Relaxed structures from a DFT study of Cd at the Σ7 (321)[-111] symmetric tilt grain boundary in fcc Al

They can include metastable forms and reference structures, such as a clean host or a free molecule. Learned potentials proposed many of the starting structures, and made any amorphous part.

A slab (Al207Cd), relaxed in r2SCAN with the first 28 atoms held:
208
Lattice="9.2253 -4.3147 0 9.2253 8.6294 0 0 0 40.41" pbc="T T F"
Al 3.699 -1.027 18.576
Al 10.617 -1.028 18.576
Al 8.311 3.287 18.576
Al 15.23 3.287 18.576
Al 6.041 -2.307 19.231
Al 3.735 2.008 19.231
Al 10.653 2.007 19.231
Al 8.347 6.322 19.231
Al 5.866 0.366 19.706
Al 12.784 0.365 19.706
Al 10.478 4.68 19.706
Al 17.397 4.68 19.706
Al 3.16 0.007 20.897
Al 10.079 0.006 20.897
Al 7.773 4.321 20.897
Al 14.691 4.321 20.897
Al 10.193 -2.699 21.047
Al 7.887 1.616 21.047
Al 14.806 1.616 21.047
Al 12.5 5.931 21.047
Al 7.665 -1.25 21.427
Al 5.358 3.065 21.427
Al 12.277 3.064 21.427
Al 9.971 7.379 21.427
Al 5.53 0.361 22.353
Al 12.448 0.361 22.353
Al 10.142 4.676 22.353
Al 17.061 4.675 22.353
Al 3.751 0.064 6.524
Al 10.67 0.064 6.524
Al 8.364 4.379 6.525
Al 15.283 4.379 6.525
Al 5.966 -1.53 6.972
Al 3.659 2.784 6.972
Al 10.577 2.784 6.972
Al 8.272 7.099 6.972
Al 8.313 -3.062 7.522
Al 6.006 1.252 7.524
Al 12.925 1.252 7.522
Al 10.619 5.567 7.522
Al 1.374 -0.305 7.889
Al 8.293 -0.305 7.89
Al 5.986 4.009 7.89
Al 12.905 4.009 7.89
Al 10.595 -1.876 8.521
Al 8.289 2.439 8.522
Al 15.208 2.439 8.521
Al 12.902 6.753 8.521
Al 3.688 0.908 9.126
Al 10.607 0.907 9.126
Al 8.301 5.223 9.126
Al 15.22 5.222 9.126
Al 6.011 -0.639 9.645
Al 12.93 -0.639 9.645
Al 10.623 3.676 9.645
Al 17.542 3.676 9.645
Al 8.315 -2.166 10.158
Al 6.008 2.148 10.158
Al 12.927 2.149 10.158
Al 10.621 6.463 10.157
Al 1.387 0.578 10.658
Al 8.307 0.578 10.658
Al 6 4.893 10.658
Al 12.919 4.893 10.658
Al 3.711 -0.957 11.2
Al 10.63 -0.957 11.199
Al 8.324 3.358 11.2
Al 15.243 3.358 11.2
Al 6.012 -2.486 11.764
Al 3.706 1.829 11.764
Al 10.625 1.829 11.764
Al 8.318 6.144 11.764
Al 6.014 0.297 12.296
Al 12.933 0.297 12.296
Al 10.627 4.612 12.296
Al 17.546 4.612 12.296
Al 8.32 -1.246 12.822
Al 6.014 3.069 12.822
Al 12.933 3.068 12.822
Al 10.627 7.383 12.822
Al 10.621 -2.795 13.339
Al 8.315 1.519 13.339
Al 15.234 1.519 13.339
Al 12.928 5.834 13.339
Al 3.7 -0.021 13.885
Al 10.618 -0.021 13.886
Al 8.312 4.293 13.886
Al 15.231 4.293 13.886
Al 6.007 -1.552 14.425
Al 3.701 2.763 14.426
Al 10.62 2.763 14.426
Al 8.314 7.077 14.425
Al 8.298 -3.09 14.959
Al 5.992 1.225 14.959
Al 12.912 1.224 14.959
Al 10.605 5.539 14.959
Al 1.397 -0.316 15.502
Al 8.316 -0.316 15.502
Al 6.01 3.998 15.502
Al 12.929 3.998 15.502
Al 10.61 -1.894 15.998
Al 8.304 2.42 15.998
Al 15.223 2.42 15.997
Al 12.917 6.735 15.998
Al 3.677 0.921 16.572
Al 10.596 0.921 16.572
Al 8.29 5.236 16.572
Al 15.208 5.236 16.572
Al 6.021 -0.601 17.06
Al 12.94 -0.601 17.06
Al 10.635 3.714 17.06
Al 17.554 3.714 17.06
Al 8.306 -2.163 17.616
Al 5.999 2.152 17.615
Al 12.919 2.152 17.616
Al 10.612 6.467 17.615
Al 1.404 0.542 18.347
Al 8.322 0.542 18.346
Al 6.016 4.857 18.348
Al 12.935 4.857 18.348
Al 5.524 -2.399 22.8
Al 3.217 1.916 22.8
Al 10.136 1.917 22.8
Al 7.829 6.231 22.799
Al 3.207 -0.957 23.376
Al 10.125 -0.959 23.375
Al 7.819 3.356 23.374
Al 14.737 3.355 23.374
Al 0.936 0.597 23.801
Al 7.854 0.596 23.799
Al 5.549 4.91 23.799
Al 12.468 4.911 23.797
Al 7.839 -2.136 24.387
Al 5.533 2.178 24.381
Al 12.452 2.176 24.384
Al 10.146 6.494 24.383
Al 5.535 -0.6 24.955
Al 12.453 -0.602 24.954
Al 10.146 3.713 24.953
Al 17.065 3.713 24.954
Al 3.232 0.934 25.454
Al 10.15 0.931 25.456
Al 7.845 5.247 25.451
Al 14.762 5.247 25.454
Al 10.155 -1.857 26.001
Al 7.847 2.456 25.998
Al 14.767 2.456 25.998
Al 12.459 6.77 26
Al 0.94 -0.301 26.527
Al 7.859 -0.303 26.531
Al 5.552 4.01 26.525
Al 12.471 4.01 26.526
Al 7.852 -3.079 27.07
Al 5.545 1.238 27.069
Al 12.464 1.235 27.069
Al 10.157 5.551 27.066
Al 5.554 -1.539 27.598
Al 3.248 2.776 27.603
Al 10.167 2.773 27.601
Al 7.863 7.09 27.601
Al 3.254 0.002 28.123
Al 10.172 0.002 28.134
Al 7.867 4.316 28.123
Al 14.788 4.317 28.122
Al 10.169 -2.778 28.661
Al 7.863 1.53 28.664
Al 14.782 1.531 28.654
Al 12.477 5.846 28.654
Al 7.87 -1.249 29.216
Al 5.567 3.067 29.216
Al 12.486 3.064 29.216
Al 10.179 7.382 29.213
Al 5.546 0.288 29.756
Al 12.462 0.286 29.767
Al 10.165 4.606 29.754
Al 17.083 4.604 29.76
Al 5.558 -2.465 30.259
Al 3.247 1.856 30.263
Al 10.168 1.861 30.264
Al 7.864 6.17 30.259
Al 3.253 -0.937 30.773
Al 10.161 -0.93 30.799
Al 7.869 3.385 30.772
Al 14.791 3.378 30.773
Al 0.939 0.612 31.297
Al 7.847 0.619 31.303
Al 5.549 4.931 31.293
Al 12.472 4.928 31.294
Al 7.842 -2.176 31.904
Al 5.536 2.147 31.902
Al 12.452 2.145 31.901
Al 10.15 6.459 31.891
Al 5.528 -0.606 32.508
Al 12.467 -0.598 32.529
Al 10.162 3.729 32.523
Al 17.075 3.718 32.535
Al 3.258 0.951 32.894
Al 10.179 0.964 32.908
Al 7.865 5.277 32.893
Al 14.785 5.268 32.899
Al 7.832 2.524 33.446
Al 14.747 2.488 33.448
Al 12.442 6.794 33.449
Al 10.177 -1.857 33.458
Al 1.008 -0.258 33.899
Al 5.612 4.089 33.899
Al 12.535 4.078 33.9
Cd 7.879 -0.266 34.147

A slab (Al207Cd), relaxed in r2SCAN with the first 28 atoms held:
208
Lattice="9.2253 -4.3147 0 9.2253 8.6294 0 0 0 40.41" pbc="T T F"
Al 3.699 -1.027 18.576
Al 10.617 -1.028 18.576
Al 8.311 3.287 18.576
Al 15.23 3.287 18.576
Al 6.041 -2.307 19.231
Al 3.735 2.008 19.231
Al 10.653 2.007 19.231
Al 8.347 6.322 19.231
Al 5.866 0.366 19.706
Al 12.784 0.365 19.706
Al 10.478 4.68 19.706
Al 17.397 4.68 19.706
Al 3.16 0.007 20.897
Al 10.079 0.006 20.897
Al 7.773 4.321 20.897
Al 14.691 4.321 20.897
Al 10.193 -2.699 21.047
Al 7.887 1.616 21.047
Al 14.806 1.616 21.047
Al 12.5 5.931 21.047
Al 7.665 -1.25 21.427
Al 5.358 3.065 21.427
Al 12.277 3.064 21.427
Al 9.971 7.379 21.427
Al 5.53 0.361 22.353
Al 12.448 0.361 22.353
Al 10.142 4.676 22.353
Al 17.061 4.675 22.353
Al 3.751 0.065 6.525
Al 10.669 0.065 6.524
Al 8.363 4.38 6.525
Al 15.282 4.379 6.525
Al 5.965 -1.53 6.972
Al 3.658 2.784 6.972
Al 10.577 2.784 6.972
Al 8.271 7.099 6.972
Al 8.312 -3.062 7.523
Al 6.006 1.253 7.522
Al 12.924 1.252 7.523
Al 10.618 5.567 7.523
Al 1.373 -0.305 7.89
Al 8.292 -0.305 7.89
Al 5.985 4.01 7.89
Al 12.904 4.01 7.89
Al 10.594 -1.875 8.522
Al 8.288 2.439 8.521
Al 15.207 2.439 8.521
Al 12.901 6.754 8.521
Al 3.687 0.908 9.127
Al 10.606 0.908 9.126
Al 8.3 5.223 9.126
Al 15.219 5.223 9.126
Al 6.01 -0.639 9.645
Al 12.929 -0.639 9.645
Al 10.623 3.676 9.645
Al 17.541 3.676 9.645
Al 8.314 -2.166 10.158
Al 6.008 2.149 10.158
Al 12.927 2.149 10.158
Al 10.62 6.463 10.158
Al 1.387 0.578 10.658
Al 8.306 0.578 10.658
Al 5.999 4.893 10.658
Al 12.919 4.893 10.658
Al 3.711 -0.957 11.2
Al 10.629 -0.956 11.2
Al 8.323 3.358 11.199
Al 15.242 3.358 11.199
Al 6.011 -2.486 11.764
Al 3.705 1.829 11.765
Al 10.624 1.829 11.764
Al 8.317 6.143 11.764
Al 6.014 0.297 12.296
Al 12.933 0.297 12.296
Al 10.626 4.612 12.296
Al 17.545 4.612 12.296
Al 8.32 -1.246 12.822
Al 6.013 3.068 12.822
Al 12.932 3.068 12.822
Al 10.626 7.383 12.822
Al 10.621 -2.796 13.339
Al 8.315 1.519 13.339
Al 15.233 1.519 13.339
Al 12.928 5.834 13.339
Al 3.699 -0.022 13.886
Al 10.618 -0.022 13.885
Al 8.312 4.293 13.885
Al 15.231 4.293 13.885
Al 6.007 -1.552 14.426
Al 3.701 2.762 14.426
Al 10.62 2.763 14.425
Al 8.313 7.077 14.425
Al 8.298 -3.09 14.959
Al 5.992 1.224 14.959
Al 12.911 1.224 14.959
Al 10.604 5.539 14.959
Al 1.397 -0.317 15.502
Al 8.316 -0.317 15.502
Al 6.009 3.998 15.502
Al 12.928 3.998 15.502
Al 10.61 -1.895 15.998
Al 8.304 2.42 15.997
Al 15.223 2.42 15.998
Al 12.916 6.734 15.998
Al 3.677 0.921 16.572
Al 10.596 0.921 16.572
Al 8.289 5.236 16.572
Al 15.208 5.236 16.572
Al 6.022 -0.602 17.06
Al 12.94 -0.601 17.06
Al 10.635 3.714 17.06
Al 17.553 3.714 17.06
Al 8.306 -2.163 17.615
Al 6 2.152 17.616
Al 12.918 2.152 17.616
Al 10.612 6.467 17.616
Al 1.403 0.542 18.346
Al 8.322 0.542 18.347
Al 6.016 4.857 18.346
Al 12.935 4.857 18.347
Al 5.524 -2.399 22.801
Al 3.218 1.916 22.799
Al 10.136 1.916 22.8
Al 7.829 6.23 22.798
Al 3.207 -0.958 23.375
Al 10.126 -0.96 23.374
Al 7.82 3.355 23.375
Al 14.739 3.355 23.374
Al 0.937 0.596 23.8
Al 7.856 0.595 23.797
Al 5.55 4.909 23.798
Al 12.469 4.91 23.798
Al 7.841 -2.136 24.383
Al 5.534 2.177 24.384
Al 12.453 2.178 24.383
Al 10.147 6.492 24.385
Al 5.535 -0.602 24.953
Al 12.454 -0.603 24.955
Al 10.146 3.713 24.954
Al 17.066 3.713 24.955
Al 3.232 0.932 25.453
Al 10.151 0.931 25.454
Al 7.845 5.246 25.454
Al 14.764 5.246 25.454
Al 10.155 -1.858 26.001
Al 7.847 2.454 25.999
Al 14.768 2.455 26
Al 12.461 6.771 26
Al 0.941 -0.305 26.528
Al 7.86 -0.304 26.529
Al 5.553 4.009 26.525
Al 12.472 4.01 26.524
Al 7.851 -3.079 27.062
Al 5.545 1.236 27.068
Al 12.464 1.235 27.065
Al 10.159 5.549 27.068
Al 5.557 -1.54 27.6
Al 3.25 2.773 27.604
Al 10.169 2.771 27.601
Al 7.865 7.089 27.6
Al 3.257 0.003 28.126
Al 10.175 -0.002 28.131
Al 7.869 4.315 28.124
Al 14.789 4.317 28.124
Al 10.169 -2.785 28.654
Al 7.864 1.531 28.657
Al 14.785 1.528 28.653
Al 12.478 5.847 28.653
Al 7.872 -1.247 29.214
Al 5.564 3.063 29.219
Al 12.49 3.067 29.209
Al 10.181 7.384 29.218
Al 5.548 0.287 29.766
Al 12.468 0.29 29.753
Al 10.164 4.596 29.755
Al 17.081 4.601 29.759
Al 5.561 -2.462 30.262
Al 3.241 1.855 30.272
Al 10.171 1.851 30.258
Al 7.867 6.168 30.261
Al 3.253 -0.939 30.773
Al 10.169 -0.942 30.782
Al 7.867 3.376 30.776
Al 14.792 3.376 30.774
Al 0.931 0.612 31.309
Al 7.858 0.614 31.302
Al 5.549 4.93 31.293
Al 12.474 4.927 31.292
Al 7.847 -2.16 31.906
Al 5.529 2.143 31.907
Al 12.456 2.151 31.888
Al 10.151 6.448 31.89
Al 5.531 -0.605 32.523
Al 12.469 -0.587 32.511
Al 10.155 3.715 32.532
Al 17.079 3.718 32.532
Al 3.245 0.938 32.897
Al 10.162 0.966 32.894
Al 7.862 5.272 32.895
Al 14.793 5.266 32.896
Al 14.749 2.488 33.448
Al 12.452 6.772 33.446
Al 7.82 2.51 33.452
Cd 10.122 -1.824 33.84
Al 1.016 -0.322 33.913
Al 7.853 -0.171 33.919
Al 5.607 4.091 33.9
Al 12.538 4.063 33.896

A slab (Al207Cd), relaxed in r2SCAN with the first 28 atoms held:
208
Lattice="9.2253 -4.3147 0 9.2253 8.6294 0 0 0 40.41" pbc="T T F"
Al 3.699 -1.027 18.576
Al 10.617 -1.028 18.576
Al 8.311 3.287 18.576
Al 15.23 3.287 18.576
Al 6.041 -2.307 19.231
Al 3.735 2.008 19.231
Al 10.653 2.007 19.231
Al 8.347 6.322 19.231
Al 5.866 0.366 19.706
Al 12.784 0.365 19.706
Al 10.478 4.68 19.706
Al 17.397 4.68 19.706
Al 3.16 0.007 20.897
Al 10.079 0.006 20.897
Al 7.773 4.321 20.897
Al 14.691 4.321 20.897
Al 10.193 -2.699 21.047
Al 7.887 1.616 21.047
Al 14.806 1.616 21.047
Al 12.5 5.931 21.047
Al 7.665 -1.25 21.427
Al 5.358 3.065 21.427
Al 12.277 3.064 21.427
Al 9.971 7.379 21.427
Al 5.53 0.361 22.353
Al 12.448 0.361 22.353
Al 10.142 4.676 22.353
Al 17.061 4.675 22.353
Al 10.625 0.037 6.534
Al 3.743 0.051 6.521
Al 8.361 4.384 6.517
Al 15.276 4.364 6.52
Al 5.958 -1.538 6.973
Cd 13.102 1.371 6.969
Al 3.653 2.755 6.966
Al 10.551 2.8 6.984
Al 8.271 7.1 6.971
Al 8.312 -3.056 7.52
Al 6.001 1.236 7.525
Al 10.614 5.581 7.519
Al 1.37 -0.297 7.889
Al 8.282 -0.305 7.885
Al 6.001 3.984 7.9
Al 12.9 4.058 7.917
Al 10.598 -1.869 8.527
Al 8.28 2.435 8.524
Al 15.228 2.452 8.549
Al 12.899 6.77 8.533
Al 3.685 0.913 9.13
Al 10.613 0.91 9.126
Al 8.306 5.222 9.123
Al 15.22 5.225 9.124
Al 12.921 -0.622 9.625
Al 10.628 3.675 9.644
Al 17.548 3.682 9.649
Al 6.012 -0.643 9.651
Al 12.93 2.142 10.13
Al 8.314 -2.163 10.159
Al 6.006 2.143 10.164
Al 10.623 6.462 10.159
Al 5.994 4.891 10.648
Al 1.389 0.581 10.66
Al 8.311 0.581 10.656
Al 12.925 4.897 10.669
Al 3.711 -0.954 11.205
Al 10.63 -0.959 11.205
Al 8.323 3.361 11.197
Al 15.243 3.36 11.205
Al 6.014 -2.485 11.768
Al 3.708 1.84 11.763
Al 10.625 1.829 11.765
Al 8.317 6.145 11.763
Al 6.014 0.299 12.3
Al 12.932 0.298 12.296
Al 10.628 4.611 12.295
Al 17.546 4.614 12.299
Al 8.319 -1.243 12.823
Al 6.013 3.071 12.822
Al 12.931 3.063 12.809
Al 10.626 7.383 12.823
Al 10.623 -2.795 13.34
Al 8.317 1.521 13.337
Al 15.234 1.518 13.337
Al 12.927 5.833 13.34
Al 3.7 -0.02 13.884
Al 10.618 -0.022 13.89
Al 8.311 4.295 13.883
Al 15.229 4.292 13.887
Al 6.005 -1.552 14.426
Al 3.702 2.763 14.425
Al 10.621 2.763 14.423
Al 8.313 7.078 14.425
Al 8.298 -3.089 14.957
Al 5.992 1.226 14.961
Al 12.913 1.226 14.956
Al 10.604 5.538 14.96
Al 1.396 -0.317 15.501
Al 8.316 -0.315 15.502
Al 6.01 3.998 15.504
Al 12.928 3.999 15.501
Al 10.611 -1.895 15.997
Al 8.304 2.421 15.998
Al 15.223 2.419 15.996
Al 12.917 6.737 15.997
Al 3.677 0.922 16.571
Al 10.597 0.922 16.573
Al 8.289 5.237 16.572
Al 15.208 5.237 16.572
Al 6.022 -0.6 17.061
Al 12.94 -0.6 17.059
Al 10.634 3.713 17.06
Al 17.553 3.714 17.061
Al 8.305 -2.163 17.616
Al 6 2.152 17.616
Al 12.918 2.152 17.617
Al 10.612 6.467 17.615
Al 1.403 0.543 18.349
Al 8.323 0.542 18.348
Al 6.017 4.857 18.347
Al 12.936 4.856 18.346
Al 5.524 -2.399 22.801
Al 3.218 1.915 22.801
Al 10.136 1.916 22.8
Al 7.831 6.23 22.801
Al 3.208 -0.959 23.375
Al 10.126 -0.959 23.375
Al 7.819 3.355 23.375
Al 14.739 3.355 23.375
Al 0.938 0.595 23.798
Al 7.857 0.595 23.799
Al 5.55 4.91 23.799
Al 12.469 4.91 23.799
Al 7.841 -2.138 24.384
Al 5.535 2.177 24.385
Al 12.454 2.177 24.385
Al 10.148 6.492 24.385
Al 5.536 -0.602 24.955
Al 12.455 -0.602 24.954
Al 10.148 3.712 24.954
Al 17.068 3.712 24.954
Al 3.233 0.931 25.454
Al 10.153 0.931 25.454
Al 7.846 5.246 25.454
Al 14.765 5.246 25.454
Al 10.156 -1.86 26
Al 7.85 2.455 26
Al 14.769 2.455 26
Al 12.463 6.77 26
Al 0.942 -0.305 26.526
Al 7.861 -0.305 26.526
Al 5.555 4.009 26.526
Al 12.474 4.009 26.526
Al 7.855 -3.081 27.068
Al 5.548 1.234 27.069
Al 12.467 1.234 27.068
Al 10.161 5.549 27.068
Al 5.56 -1.542 27.603
Al 3.253 2.773 27.603
Al 10.172 2.773 27.603
Al 7.866 7.088 27.602
Al 3.26 0 28.126
Al 10.179 0 28.126
Al 7.873 4.315 28.126
Al 14.792 4.315 28.126
Al 10.174 -2.785 28.656
Al 7.868 1.53 28.655
Al 14.787 1.529 28.656
Al 12.481 5.844 28.656
Al 7.878 -1.251 29.217
Al 5.571 3.064 29.217
Al 12.49 3.063 29.217
Al 10.183 7.378 29.217
Al 5.554 0.283 29.763
Al 12.473 0.283 29.763
Al 10.166 4.598 29.763
Al 17.085 4.598 29.763
Al 5.561 -2.465 30.263
Al 3.254 1.85 30.263
Al 10.173 1.85 30.263
Al 7.867 6.165 30.263
Al 3.26 -0.939 30.776
Al 10.179 -0.939 30.776
Al 7.873 3.376 30.776
Al 14.792 3.375 30.776
Al 0.941 0.611 31.296
Al 7.86 0.611 31.295
Al 5.554 4.926 31.296
Al 12.473 4.926 31.296
Al 7.844 -2.174 31.902
Al 5.538 2.141 31.902
Al 12.457 2.141 31.901
Al 10.15 6.456 31.902
Al 5.544 -0.602 32.533
Al 12.463 -0.602 32.532
Al 10.157 3.713 32.533
Al 17.076 3.713 32.534
Al 3.255 0.952 32.897
Al 10.174 0.952 32.897
Al 7.868 5.266 32.897
Al 14.787 5.266 32.897
Al 10.137 -1.831 33.452
Al 7.83 2.484 33.451
Al 14.749 2.483 33.452
Al 12.443 6.798 33.452
Al 1.005 -0.237 33.899
Al 7.924 -0.237 33.898
Al 5.618 4.078 33.899
Al 12.537 4.078 33.899

A slab (Al207Cd), relaxed in r2SCAN with the first 28 atoms held:
208
Lattice="9.2253 -4.3147 0 9.2253 8.6294 0 0 0 40.41" pbc="T T F"
Al 3.699 -1.027 18.576
Al 10.617 -1.028 18.576
Al 8.311 3.287 18.576
Al 15.23 3.287 18.576
Al 6.041 -2.307 19.231
Al 3.735 2.008 19.231
Al 10.653 2.007 19.231
Al 8.347 6.322 19.231
Al 5.866 0.366 19.706
Al 12.784 0.365 19.706
Al 10.478 4.68 19.706
Al 17.397 4.68 19.706
Al 3.16 0.007 20.897
Al 10.079 0.006 20.897
Al 7.773 4.321 20.897
Al 14.691 4.321 20.897
Al 10.193 -2.699 21.047
Al 7.887 1.616 21.047
Al 14.806 1.616 21.047
Al 12.5 5.931 21.047
Al 7.665 -1.25 21.427
Al 5.358 3.065 21.427
Al 12.277 3.064 21.427
Al 9.971 7.379 21.427
Al 5.53 0.361 22.353
Al 12.448 0.361 22.353
Al 10.142 4.676 22.353
Al 17.061 4.675 22.353
Al 3.76 0.044 6.521
Al 8.368 4.375 6.54
Al 15.264 4.364 6.538
Al 10.828 0.114 6.634
Al 5.989 -1.541 6.971
Al 3.71 2.745 6.97
Al 10.581 2.788 7.007
Al 8.251 7.083 6.981
Al 8.311 -3.074 7.521
Al 6.039 1.209 7.529
Al 10.618 5.574 7.519
Al 1.368 -0.306 7.881
Al 8.35 -0.309 7.851
Al 5.989 3.991 7.917
Al 12.905 3.994 7.93
Al 10.601 -1.874 8.527
Al 8.282 2.448 8.53
Al 15.172 2.423 8.532
Al 12.906 6.75 8.51
Al 3.688 0.923 9.119
Al 8.301 5.229 9.14
Al 15.227 5.237 9.136
Al 10.617 0.937 9.168
Al 6.021 -0.641 9.638
Al 12.912 -0.594 9.586
Al 17.53 3.67 9.641
Al 10.619 3.689 9.658
Al 12.934 2.144 10.115
Al 8.322 -2.165 10.151
Al 6.004 2.149 10.162
Al 10.624 6.469 10.157
Al 8.309 0.582 10.649
Al 1.391 0.578 10.653
Al 5.99 4.888 10.658
Al 12.928 4.899 10.668
Al 3.719 -0.959 11.192
Al 10.636 -0.962 11.211
Al 8.325 3.362 11.209
Al 15.243 3.351 11.205
Al 6.02 -2.488 11.769
Al 3.712 1.844 11.75
Al 10.629 1.833 11.778
Al 8.319 6.144 11.772
Al 6.015 0.293 12.297
Al 12.933 0.294 12.291
Al 10.631 4.614 12.304
Al 17.549 4.61 12.294
Al 8.323 -1.246 12.818
Al 6.015 3.068 12.826
Al 12.935 3.059 12.8
Al 10.63 7.383 12.822
Al 10.63 -2.799 13.337
Al 8.318 1.518 13.339
Al 15.236 1.516 13.341
Al 12.93 5.832 13.335
Al 3.705 -0.02 13.877
Al 10.621 -0.023 13.893
Al 8.314 4.293 13.891
Al 15.231 4.292 13.89
Al 6.008 -1.555 14.425
Al 3.705 2.76 14.42
Al 10.623 2.76 14.427
Al 8.318 7.077 14.426
Al 8.303 -3.089 14.954
Al 5.994 1.223 14.963
Al 12.914 1.223 14.954
Al 10.608 5.538 14.962
Al 1.399 -0.318 15.501
Al 8.321 -0.319 15.5
Al 6.013 3.995 15.507
Al 12.931 3.996 15.499
Al 10.614 -1.896 15.995
Al 8.306 2.418 16.002
Al 15.226 2.417 15.997
Al 12.921 6.737 15.993
Al 3.679 0.921 16.571
Al 10.598 0.919 16.575
Al 8.292 5.233 16.573
Al 15.211 5.235 16.572
Al 6.023 -0.601 17.061
Al 12.941 -0.6 17.057
Al 10.636 3.712 17.062
Al 17.555 3.714 17.061
Al 8.307 -2.164 17.615
Al 6.002 2.151 17.618
Al 12.918 2.152 17.617
Al 10.612 6.467 17.615
Al 8.322 0.541 18.347
Al 6.017 4.857 18.35
Al 12.939 4.857 18.344
Al 1.405 0.542 18.354
Al 5.523 -2.397 22.802
Al 3.216 1.913 22.8
Al 10.136 1.915 22.801
Al 7.828 6.23 22.803
Al 3.204 -0.959 23.376
Al 10.124 -0.959 23.376
Al 7.817 3.355 23.374
Al 14.735 3.354 23.374
Al 0.935 0.596 23.802
Al 7.855 0.597 23.797
Al 5.546 4.91 23.799
Al 12.466 4.911 23.796
Al 7.839 -2.136 24.384
Al 5.532 2.178 24.385
Al 12.449 2.178 24.385
Al 10.143 6.491 24.388
Al 5.535 -0.599 24.958
Al 12.451 -0.603 24.95
Al 10.142 3.712 24.958
Al 17.062 3.712 24.955
Al 3.23 0.932 25.451
Al 10.146 0.931 25.457
Al 7.84 5.244 25.455
Al 14.762 5.248 25.451
Al 10.152 -1.857 25.999
Al 7.844 2.455 26.003
Al 14.762 2.455 26.002
Al 12.459 6.771 25.998
Al 0.939 -0.302 26.528
Al 7.857 -0.303 26.524
Al 5.55 4.008 26.522
Al 12.468 4.013 26.519
Al 7.851 -3.077 27.065
Al 5.545 1.234 27.07
Al 12.457 1.234 27.061
Al 10.154 5.55 27.07
Al 5.558 -1.541 27.611
Al 3.248 2.773 27.596
Al 10.16 2.771 27.615
Al 7.864 7.089 27.6
Al 3.254 -0.003 28.122
Al 10.172 -0.001 28.134
Al 7.863 4.315 28.134
Al 14.786 4.32 28.122
Al 14.783 1.528 28.648
Al 10.169 -2.776 28.656
Al 7.86 1.531 28.662
Al 12.477 5.845 28.661
Al 7.874 -1.25 29.215
Al 5.562 3.062 29.219
Al 12.477 3.073 29.193
Al 10.178 7.378 29.217
Al 12.469 0.277 29.743
Al 5.556 0.284 29.769
Al 10.16 4.595 29.767
Al 17.089 4.605 29.754
Al 3.253 1.834 30.244
Al 5.555 -2.465 30.272
Al 10.164 1.84 30.293
Al 7.86 6.169 30.263
Al 3.26 -0.943 30.776
Al 10.173 -0.925 30.802
Al 7.857 3.376 30.79
Al 14.798 3.383 30.751
Al 0.945 0.615 31.292
Al 7.862 0.607 31.308
Al 5.544 4.922 31.3
Al 12.466 4.927 31.307
Al 12.476 2.164 31.81
Al 7.839 -2.178 31.899
Al 5.534 2.126 31.916
Al 10.15 6.458 31.895
Al 12.453 -0.663 32.442
Al 5.537 -0.621 32.542
Al 10.137 3.719 32.507
Al 17.107 3.729 32.511
Al 3.256 0.928 32.893
Al 7.869 5.272 32.904
Al 14.773 5.251 32.915
Al 10.199 0.968 33.005
Al 14.828 2.526 33.389
Al 10.133 -1.853 33.458
Al 7.833 2.474 33.467
Al 12.436 6.773 33.464
Al 1.012 -0.252 33.904
Al 7.919 -0.258 33.9
Al 12.513 4.034 33.937
Al 5.629 4.066 33.912
Cd 12.549 1.259 34.65
